Relaxed surfaces of ZrIrNi (Imma)

Miller indices refer to the conventional cell with roughly a = 5.0 Å, b = 5.2 Å, c = 7.1 Å. A slab's termination, or an adsorbate's site, needn't be the most stable one. Unless it was free, the lattice is the bulk crystal's, which may come from another functional.

A (011) slab (8 Ir, 8 Ni and 8 Zr atoms), relaxed in r2SCAN with the first 12 atoms held:
24
Lattice="4.8653 0 0 2.4327 4.4289 0 0 0 30.3973" pbc="T T F"
Zr 4.865 3.054 11.742
Ir 2.433 1.578 12.292
Zr 4.865 0.102 12.841
Ir 2.433 0 14.413
Ni 1.216 2.214 14.413
Ni 3.649 2.214 14.413
Zr 2.433 4.327 15.984
Ir 4.865 2.851 16.534
Zr 2.433 1.374 17.083
Ir 4.865 1.272 18.655
Ni 3.649 3.487 18.655
Ni 6.082 3.487 18.655
Zr 2.433 1.6 7.626
Ir 4.865 0.371 8.009
Zr 4.865 3.112 8.699
Ir 2.433 3.059 10.07
Ni 1.212 0.834 10.213
Ni 3.654 0.834 10.213
Zr 2.433 1.129 20.196
Ir 2.433 4.13 20.761
Zr 4.865 2.573 21.515
Ir 2.433 2.379 22.679
Ni 1.23 0.219 22.79
Ni 3.636 0.219 22.79

A (110) slab (16 Ir, 16 Ni and 16 Zr atoms), relaxed in r2SCAN with the first 22 atoms held:
48
Lattice="7.1062 0 0 0 7.1856 0 0 0 29.3215" pbc="T T F"
Ir 0 1.647 11.975
Ni 5.33 3.444 11.975
Ir 3.553 5.24 11.975
Ni 1.777 7.036 11.975
Zr 4.409 0.674 12.871
Zr 0.856 4.267 12.871
Ni 1.777 1.498 13.766
Ir 3.553 3.294 13.766
Ni 5.33 5.091 13.766
Ir 0 6.887 13.766
Zr 6.25 2.321 14.661
Zr 2.697 5.914 14.661
Ir 3.553 1.349 15.556
Ni 1.777 3.145 15.556
Ir 0 4.941 15.556
Ni 5.33 6.738 15.556
Zr 0.856 0.376 16.451
Zr 4.409 3.969 16.451
Ni 5.33 1.199 17.346
Ir 0 2.996 17.346
Ni 1.777 4.792 17.346
Ir 3.553 6.589 17.346
Zr 6.133 2.866 7.82
Ni 5.456 0.355 8.436
Ni 1.578 3.634 8.38
Ir 3.636 2.321 8.525
Ir 6.68 5.445 8.537
Zr 4.015 4.954 8.968
Zr 0.959 0.769 9.339
Ir 3.511 0.13 10.137
Ni 1.682 5.442 10.14
Ni 5.381 1.786 10.258
Ir 0.092 3.543 10.28
Zr 2.772 2.733 11.003
Zr 6.146 6.117 11.07
Zr 2.592 2.119 18.251
Zr 6.325 5.503 18.319
Ir 3.646 4.693 19.042
Ni 1.828 6.449 19.063
Ir 7.064 0.92 19.185
Ni 5.235 2.793 19.182
Zr 4.512 0.282 19.983
Zr 0.462 3.282 20.354
Ir 3.127 2.79 20.784
Ir 0.083 5.915 20.797
Ni 1.903 0.696 20.885
Ni 5.131 4.601 20.942
Zr 2.58 5.369 21.501

A (001) slab (8 Ir, 8 Ni and 8 Zr atoms), relaxed in r2SCAN with the first 9 atoms held:
24
Lattice="4.8653 0 0 0 5.2879 0 0 0 28.292" pbc="T T F"
Ir 0 0 11.909
Ir 0 2.644 11.909
Zr 2.433 1.322 12.765
Ni 1.216 3.966 13.686
Ni 3.649 3.966 13.686
Zr 0 1.322 14.606
Ir 2.433 0 15.462
Ir 2.433 2.644 15.462
Zr 0 3.966 16.318
Zr 0 1.322 7.712
Ir 2.433 2.704 8.378
Ir 2.433 5.228 8.378
Zr 0 3.966 9.238
Ni 1.215 1.322 10.109
Ni 3.65 1.322 10.109
Zr 2.433 3.966 11.073
Ni 1.216 1.322 17.244
Ni 3.65 1.322 17.244
Zr 2.433 3.966 18.167
Ir 0 2.646 19.008
Ir 0 5.286 19.008
Zr 2.433 1.322 19.851
Ni 1.295 3.966 20.601
Ni 3.571 3.966 20.601

A (101) slab (16 Ir, 16 Ni and 16 Zr atoms), relaxed in r2SCAN with the first 22 atoms held:
48
Lattice="5.053 0 0 -0.4806 9.0125 0 0 0 31.0582" pbc="T T F"
Ni 4.869 1.438 11.998
Ni 2.102 5.944 11.998
Zr 4.718 4.448 12.482
Zr 1.951 8.954 12.482
Ni 0.987 2.157 14.005
Ir 3.513 2.157 14.005
Ir 2.13 4.41 14.005
Ir 0.747 6.664 14.005
Ni 3.273 6.664 14.005
Ir 4.416 8.917 14.005
Zr 4.595 4.373 15.529
Zr 1.828 8.879 15.529
Ni 2.158 2.876 16.013
Ni 4.444 7.383 16.013
Zr 4.774 1.38 16.496
Zr 2.008 5.886 16.496
Ir 2.186 1.342 18.02
Ir 0.803 3.595 18.02
Ni 3.329 3.595 18.02
Ir 4.472 5.849 18.02
Ni 0.563 8.102 18.02
Ir 3.089 8.102 18.02
Zr 4.836 1.434 7.766
Ni 2.56 0.299 8.014
Ni 4.766 4.178 7.962
Zr 2.233 3.297 8.454
Zr 4.549 7.247 8.529
Ni 0.859 5.388 9.941
Ir 2.24 7.506 9.915
Ir 1.002 0.5 9.962
Ir 3.389 5.119 9.985
Ni 3.506 0.907 10.079
Ir -0.082 3.002 10.063
Zr 2.252 2.899 11.496
Zr 4.502 7.474 11.515
Zr 1.833 5.924 19.535
Zr 4.668 1.22 19.559
Ni 4.504 4.268 20.05
Ni 1.773 8.856 20.006
Zr 2.09 2.836 20.399
Zr 4.315 7.323 20.86
Ni 3.535 0.524 21.905
Ir 1.025 0.76 21.924
Ir 2.927 4.928 21.915
Ir 1.705 7.266 21.871
Ni 0.464 5.079 22.016
Ir 4.487 2.803 22.138
Zr 1.98 2.864 23.341

A (211) slab (20 Ir, 20 Ni and 20 Zr atoms), relaxed in r2SCAN:
60
Lattice="5.053 0 0 0.5929 17.1449 0 0 0 25.5516" pbc="T T F"
Ir 1.264 0.293 7.849
Zr 4.35 13.635 8.336
Zr 1.617 5.07 8.373
Ni 1.679 15.14 8.548
Ni 5.034 2.313 8.626
Ni 3.947 6.883 8.634
Ir 2.435 2.475 8.677
Ir 5.3 10.599 8.746
Ni 2.914 10.786 8.72
Zr 4.387 16.831 8.704
Zr 1.706 8.27 8.925
Ir 1.572 12.757 9.478
Ir 3.993 4.407 9.568
Zr 1.272 0.332 10.4
Ir 0.523 6.32 10.505
Ir 3.228 14.631 10.508
Zr 4.258 9.005 10.556
Ni 3.894 2.095 10.662
Ni 0.692 14.82 10.725
Ni 3.03 6.435 10.79
Ni 1.746 10.606 10.752
Zr 1.378 3.455 10.898
Zr 4.327 12.102 10.945
Ir 4.379 16.803 11.528
Ir 1.71 8.312 11.833
Zr 3.964 4.468 12.394
Zr 1.823 13.022 12.48
Ir 0.137 1.581 12.739
Ni 2.672 1.605 12.697
Ni 1.624 5.972 12.776
Ir 3.111 10.363 12.812
Ni 4.447 14.545 12.776
Ni 0.576 10.339 12.854
Zr 2.017 16.067 13.071
Zr 4.337 7.477 13.158
Ir 1.537 3.633 13.719
Ir 4.514 12.287 14.023
Zr 4.566 16.987 14.607
Zr 1.869 8.49 14.653
Ni 1.501 1.339 14.799
Ni 0.218 5.51 14.761
Ni 3.149 14.27 14.827
Ni 4.407 9.85 14.889
Zr 4.042 2.94 14.995
Ir 2.724 5.624 15.046
Ir 0.612 14.459 15.044
Zr 1.976 11.613 15.152
Ir 4.308 7.538 15.983
Ir 2.268 16.332 16.073
Zr 1.541 3.674 16.627
Ni 0.333 1.159 16.832
Ir 3.001 1.346 16.806
Zr 4.506 12.259 16.848
Ni 4.353 5.062 16.917
Ir 0.813 9.469 16.875
Ni 3.266 9.632 16.926
Ni 2.161 13.949 17.004
Zr 1.631 6.875 17.179
Zr 4.544 15.454 17.215
Ir 1.983 11.651 17.703

A (013) slab (20 Ir, 20 Ni and 20 Zr atoms), relaxed in r2SCAN with the first 18 atoms held:
60
Lattice="4.8653 0 0 0 17.3825 0 0 0 25.8088" pbc="T T F"
Zr 0 3.969 10.984
Zr 2.433 12.661 10.984
Ir 2.433 0 11.824
Ir 0 8.691 11.824
Zr 2.433 4.722 12.664
Zr 0 13.413 12.664
Ni 1.216 1.933 12.904
Ni 3.649 1.933 12.904
Ir 0 6.278 12.904
Ni 1.216 10.624 12.904
Ni 3.649 10.624 12.904
Ir 2.433 14.97 12.904
Zr 2.433 7.835 13.145
Zr 0 16.526 13.145
Ir 0 3.865 13.985
Ir 2.433 12.557 13.985
Zr 0 8.587 14.825
Zr 2.433 17.279 14.825
Ir 0 0.926 7.942
Zr 0 5.619 8.427
Zr 2.433 14.34 8.38
Ir 0 15.871 8.569
Ni 1.163 2.943 8.692
Ni 3.702 2.943 8.692
Ir 2.433 7.524 8.663
Ni 1.283 11.441 8.724
Ni 3.583 11.441 8.724
Zr 2.433 0.053 8.846
Zr 0 8.782 8.883
Ir 2.433 4.916 9.555
Ir 0 13.419 9.58
Zr 2.433 9.49 10.538
Zr 0 0.836 10.558
Ni 1.209 6.746 10.749
Ni 3.656 6.746 10.749
Ni 1.226 15.38 10.704
Ni 3.64 15.38 10.704
Ir 2.433 2.515 10.758
Ir 0 11.12 10.786
Ir 0 1.436 15.023
Ni 1.209 5.811 15.06
Ni 3.656 5.811 15.06
Ir 2.433 10.042 15.05
Ni 1.226 14.559 15.105
Ni 3.64 14.559 15.105
Zr 2.433 3.066 15.271
Zr 0 11.72 15.251
Ir 0 16.52 16.229
Ir 2.433 7.64 16.253
Zr 0 3.775 16.926
Zr 2.433 12.504 16.963
Ni 1.283 1.116 17.085
Ni 3.583 1.116 17.085
Ir 2.433 5.032 17.146
Ni 1.163 9.614 17.117
Ni 3.702 9.614 17.117
Ir 0 14.068 17.24
Zr 0 6.938 17.382
Zr 2.433 15.599 17.429
Ir 0 11.631 17.867

A (112) slab (20 Ir, 20 Ni and 20 Zr atoms), relaxed in r2SCAN:
60
Lattice="8.5367 0 0 3.0574 8.4916 0 0 0 27.6101" pbc="T T F"
Ir 3.3 2.465 7.795
Ni 4.286 6.389 7.772
Zr 5.217 3.834 8.746
Zr 2.325 4.815 8.812
Ir 2.167 0.127 8.917
Zr 4.934 0.659 8.897
Ni 6.71 6.503 8.928
Zr 11.063 8.099 8.877
Ni 0.903 2.31 8.951
Ir 8.135 4.47 9.078
Ir 7.112 2.157 9.721
Ni 8.915 6.684 9.781
Ir 4.581 6.419 10.138
Ni 2.903 2.126 10.195
Ni 2.339 6.421 11.239
Ir 6.511 0.099 11.314
Ni 5.076 2.177 11.284
Zr 9.406 3.804 11.328
Ir 3.633 4.258 11.281
Zr 6.528 4.816 11.323
Zr 0.773 0.68 11.369
Zr 6.607 7.947 11.368
Ni 7.264 2.279 12.349
Ir 8.636 6.376 12.406
Ir 2.98 2.133 12.706
Ni 4.35 6.244 12.66
Zr 10.808 7.876 13.715
Zr 4.944 0.509 13.793
Ni 9.247 2.071 13.805
Zr 5.013 3.633 13.817
Ir 7.94 4.23 13.824
Ni 6.507 6.317 13.805
Ir 5.074 8.403 13.786
Zr 2.206 4.758 13.895
Ir 6.977 2.009 14.904
Ni 8.664 6.39 14.951
Ir 4.378 6.258 15.204
Ni 2.692 1.863 15.261
Zr 9.184 3.462 16.241
Zr 6.407 4.687 16.242
Zr 0.551 0.338 16.282
Ni 4.881 1.966 16.326
Ir 3.446 4.043 16.296
Zr 6.486 7.818 16.287
Ir 9.381 8.376 16.329
Ni 10.674 6.213 16.371
Ni 7.053 2.016 17.415
Ir 8.433 6.215 17.472
Ni 4.099 5.95 17.829
Ir 2.845 1.985 17.889
Ir 4.879 8.164 18.533
Ni 9.053 1.832 18.659
Zr 5.022 3.483 18.713
Ir 7.79 4.015 18.693
Zr 1.95 4.534 18.733
Ni 6.304 6.131 18.682
Zr 10.689 7.819 18.798
Zr 4.739 0.308 18.864
Ir 6.657 1.677 19.816
Ni 8.727 6.245 19.838

A (010) slab (10 Ir, 10 Ni and 10 Zr atoms), relaxed in r2SCAN with the first 12 atoms held:
30
Lattice="4.8653 0 0 0 7.1062 0 0 0 26.8977" pbc="T T F"
Ni 1.216 1.777 11.466
Ni 3.649 1.777 11.466
Zr 2.433 4.409 11.466
Zr 0 6.25 11.466
Ir 2.433 0 12.788
Ir 0 3.553 12.788
Zr 0 0.856 14.11
Zr 2.433 2.697 14.11
Ni 1.216 5.33 14.11
Ni 3.649 5.33 14.11
Ir 2.433 0 15.432
Ir 0 3.553 15.432
Ir 2.433 0.414 7.656
Ir 0 3.139 7.656
Zr 0 0.774 8.761
Zr 2.433 2.779 8.761
Ni 1.216 5.33 8.774
Ni 3.649 5.33 8.774
Ir 0 3.677 10.182
Ir 2.433 6.982 10.182
Zr 2.433 4.414 16.625
Zr 0 6.246 16.625
Ni 1.216 1.777 16.663
Ni 3.649 1.777 16.663
Ir 2.433 0.163 18.184
Ir 0 3.39 18.184
Ni 1.216 5.33 18.966
Ni 3.649 5.33 18.966
Zr 0 0.798 19.167
Zr 2.433 2.756 19.167

A (100) slab (10 Ir, 10 Ni and 10 Zr atoms), relaxed in r2SCAN with the first 8 atoms held:
30
Lattice="5.2879 0 0 0 7.1062 0 0 0 27.1634" pbc="T T F"
Ni 1.322 1.777 12.365
Ni 3.966 5.33 12.365
Ir 0 0 13.582
Ir 2.644 0 13.582
Zr 3.966 2.697 13.582
Zr 1.322 4.409 13.582
Ni 1.322 1.777 14.798
Ni 3.966 5.33 14.798
Ni 3.966 5.059 7.782
Zr 1.322 4.563 8.667
Zr 3.966 2.689 8.804
Ir 0.013 7.103 8.893
Ir 2.631 7.103 8.893
Ni 1.322 1.984 9.637
Ni 3.966 5.355 10.023
Ir 0.009 3.557 11.132
Ir 2.635 3.557 11.132
Zr 3.966 0.846 11.165
Zr 1.322 6.255 11.173
Zr 3.966 0.846 15.998
Ir 0.009 3.557 16.032
Ir 2.635 3.557 16.032
Zr 1.322 6.255 15.991
Ni 3.966 5.355 17.14
Ni 1.322 1.984 17.526
Ir 0.013 7.103 18.27
Ir 2.631 7.103 18.27
Zr 3.966 2.689 18.359
Zr 1.322 4.563 18.496
Ni 3.966 5.059 19.381

A (121) slab (20 Ir, 20 Ni and 20 Zr atoms), relaxed in r2SCAN:
60
Lattice="5.053 0 0 0.2561 16.3858 0 0 0 26.0404" pbc="T T F"
Ni 4.848 0.916 7.813
Zr 0.099 5.356 8.445
Zr 2.724 13.469 8.465
Ni 3.554 2.756 8.58
Ir 4.966 15.062 8.616
Ir 0.947 2.851 8.701
Ir 2.324 7.131 8.689
Ni 1.148 10.756 8.72
Zr 2.414 0.184 8.759
Zr 5.07 8.399 8.916
Ir 3.545 10.854 8.876
Ni 2.477 4.647 9.608
Ni 5.117 12.689 9.663
Zr 4.977 0.719 10.484
Ir 2.504 2.314 10.722
Ir 3.974 6.329 10.7
Zr 2.584 8.935 10.657
Ir 1.551 14.483 10.658
Ni 1.453 6.388 10.938
Ir 5.185 10.522 10.919
Ni 4.091 14.516 10.899
Zr 5.055 3.754 11.079
Zr 2.657 11.962 11.181
Ni 2.527 0 11.821
Ni 5.163 8.202 11.928
Zr 2.583 4.44 12.694
Ni 1.369 1.836 12.943
Ir 3.896 1.846 12.918
Zr 5.234 12.609 12.852
Ir 0.156 5.921 13.02
Ir 2.811 14.113 13.02
Ir 1.47 9.995 13.123
Ni 3.997 10.005 13.098
Zr 0.387 15.617 13.188
Zr 2.782 7.401 13.346
Ni 0.202 3.639 14.113
Ni 2.838 11.841 14.219
Zr 2.964 16.265 14.859
Zr 0.31 8.087 14.961
Ir 0.18 1.32 15.121
Ni 3.912 5.454 15.102
Ni 1.53 13.711 15.141
Ir 1.391 5.512 15.34
Ir 2.862 9.527 15.318
Zr 2.781 2.906 15.383
Ir 4.071 13.744 15.383
Zr 0.389 11.122 15.557
Ni 2.888 7.194 16.432
Ni 0.505 15.538 16.378
Zr 0.295 3.442 17.125
Ir 1.82 0.987 17.164
Ni 4.217 1.085 17.321
Ir 4.418 8.99 17.339
Zr 2.951 11.657 17.281
Ir 3.041 4.71 17.352
Ir 0.656 13.165 17.425
Ni 1.811 9.086 17.46
Zr 0.213 6.485 17.596
Zr 2.897 14.758 17.575
Ni 0.517 10.925 18.228

A (031) slab (12 Ir, 12 Ni and 12 Zr atoms), relaxed in r2SCAN with the first 14 atoms held:
36
Lattice="4.8653 0 0 2.4327 10.9823 0 0 0 25.0431" pbc="T T F"
Zr 2.433 4.598 10.7
Ir 2.433 0 10.922
Zr 4.865 6.385 11.143
Ir 4.865 3.449 11.777
Ni 3.649 8.94 11.777
Ni 6.082 8.94 11.777
Zr 4.865 0.513 12.411
Ir 2.433 6.897 12.632
Zr 2.433 2.299 12.854
Ni 1.216 4.855 13.488
Ni 3.649 4.855 13.488
Ir 4.865 10.346 13.488
Zr 4.865 7.41 14.122
Ir 4.865 2.812 14.343
Ir 2.433 8.57 7.83
Zr 2.433 3.207 8.041
Ir 2.433 0.485 8.334
Ni 3.65 6.163 8.481
Ni 6.08 6.163 8.481
Zr 4.865 8.692 8.998
Ir 4.865 4.128 9.149
Zr 2.433 10.743 9.262
Ni 1.229 2.064 10.085
Ni 3.637 2.064 10.085
Ir 2.433 7.461 10.14
Zr 2.433 9.205 14.495
Ni 1.204 0.806 15.138
Ni 3.661 0.806 15.138
Ir 2.433 6.043 15.344
Zr 2.433 3.152 15.923
Ir 4.865 9.825 16.112
Zr 4.865 5.169 16.232
Ni 3.632 7.794 16.563
Ni 6.098 7.794 16.563
Ir 4.865 2.507 16.882
Zr 2.433 10.624 17.186

A (103) slab (20 Ir, 20 Ni and 20 Zr atoms), relaxed in r2SCAN:
60
Lattice="8.5367 0 0 3.2754 10.0557 0 0 0 25.6487" pbc="T T F"
Ni 8.134 1.492 7.876
Zr 3.594 2.139 8.2
Zr 5.509 8.006 8.425
Ni 1.52 0.548 8.598
Ni 3.152 6.426 8.566
Ir 5.84 0.941 8.669
Ir 6.762 3.383 8.702
Ir 7.534 5.999 8.716
Ir 8.54 8.318 8.694
Zr 9.408 3.906 8.809
Zr 11.106 8.943 8.842
Ni 5.306 5.308 9.566
Ni 6.957 10.006 9.616
Ir 3.053 4.617 10.398
Zr 9.648 6.604 10.433
Zr 8.063 1.6 10.469
Ir 2.377 2.044 10.509
Ni 7.294 4.619 10.742
Ni 9.037 9.578 10.747
Zr 5.164 2.638 10.829
Ir 4.02 7.069 10.771
Ir 4.788 9.585 10.904
Zr 6.811 7.529 11.104
Ni 9.45 3.872 11.596
Ni 11.099 8.851 11.827
Zr 3.675 0.389 12.446
Zr 5.217 5.242 12.519
Ni 3.064 3.3 12.643
Ir 6.457 0.677 12.824
Ir 7.296 3.173 12.78
Ir 8.095 5.705 12.824
Ir 8.894 8.238 12.869
Ni 4.589 8.111 13.005
Zr 2.436 6.168 13.129
Zr 0.703 0.966 13.203
Ni 5.091 2.56 13.822
Ni 6.74 7.539 14.052
Zr 9.378 3.881 14.545
Ir 2.865 1.826 14.745
Zr 11.025 8.772 14.819
Ni 7.153 1.833 14.902
Ir 3.632 4.342 14.878
Ni 8.896 6.792 14.907
Ir 5.275 9.367 15.14
Zr 6.542 4.806 15.216
Zr 8.126 9.81 15.179
Ir 4.6 6.794 15.251
Ni 0.696 1.405 16.032
Ni 2.346 6.103 16.082
Zr 5.083 2.468 16.807
Zr 6.781 7.505 16.84
Ir 8.655 5.412 16.932
Ir 9.428 8.028 16.946
Ir 7.074 0.414 16.98
Ir 7.649 3.093 16.955
Ni 2.858 0.807 17.051
Ni 4.5 4.984 17.083
Zr 2.144 3.405 17.224
Zr 4.059 9.272 17.448
Ni 8.056 9.919 17.773
